Relaxed structures: Fm-3m NaCl(100) on P4/nmm LaOF(001)

1 cell of NaCl(100) on 1 of LaOF(001), with [01-1] along [100]; the film is strained by +3.4% and +3.4% in the plane and −1.2% along its normal. The learned potential PET-MAD placed the film on the substrate, for up to three pairs of terminations. DFT then relaxed up to 6 Å on each side of the interface, with the rest of the substrate held and the rest of the film rigid, and the same atoms of each slab alone.

The interface (7 Cl, 8 F, 8 La, 7 Na and 8 O atoms), relaxed in r2SCAN+rVV10:
38
Lattice="4.0587 0 0 0 4.0587 0 0 0 56" pbc="T T F"
F 0.025 4.056 7.53
La 4.057 2.022 8.886
O 2.029 2.029 10.04
O 4.058 0.001 10.281
La 2.024 4.058 11.42
F 0 0 13.081
F 2.029 2.029 13.081
La 0 2.029 14.725
O 0 0 15.979
O 2.029 2.029 15.979
La 2.029 0 17.234
F 0 0 18.878
F 2.029 2.029 18.878
La 0 2.029 20.522
O 0 0 21.776
O 2.029 2.029 21.776
La 2.029 0 23.031
F 0 0 24.675
F 2.029 2.029 24.675
La 0.016 2.028 26.319
O 2.026 2.028 27.524
O 0.036 4.057 27.617
La 2.12 4.057 28.811
F 3.381 2.026 29.877
Cl 1.562 4.054 31.932
Na 3.632 2.024 32.002
Cl 3.627 2.022 34.734
Na 1.6 4.052 34.712
Na 3.633 2.022 37.478
Cl 1.603 4.051 37.478
Cl 3.633 2.022 40.221
Na 1.603 4.051 40.221
Na 3.633 2.022 42.964
Cl 1.603 4.051 42.964
Cl 3.632 2.019 45.698
Na 1.616 4.056 45.73
Na 3.636 2.02 48.404
Cl 1.605 4.047 48.505

The strained slab of Fm-3m NaCl(100) alone (7 Cl and 7 Na atoms), relaxed in r2SCAN+rVV10:
14
Lattice="4.0587 0 0 0 4.0587 0 0 0 30.24" pbc="T T F"
Cl 1.629 4.035 6.839
Na 3.669 2.006 6.937
Cl 3.653 2.006 9.642
Na 1.628 4.033 9.604
Na 3.651 2.01 12.375
Cl 1.622 4.04 12.375
Cl 3.651 2.01 15.118
Na 1.622 4.04 15.118
Na 3.651 2.01 17.861
Cl 1.622 4.04 17.861
Cl 3.651 2.008 20.595
Na 1.634 4.045 20.627
Na 3.655 2.009 23.301
Cl 1.624 4.036 23.401
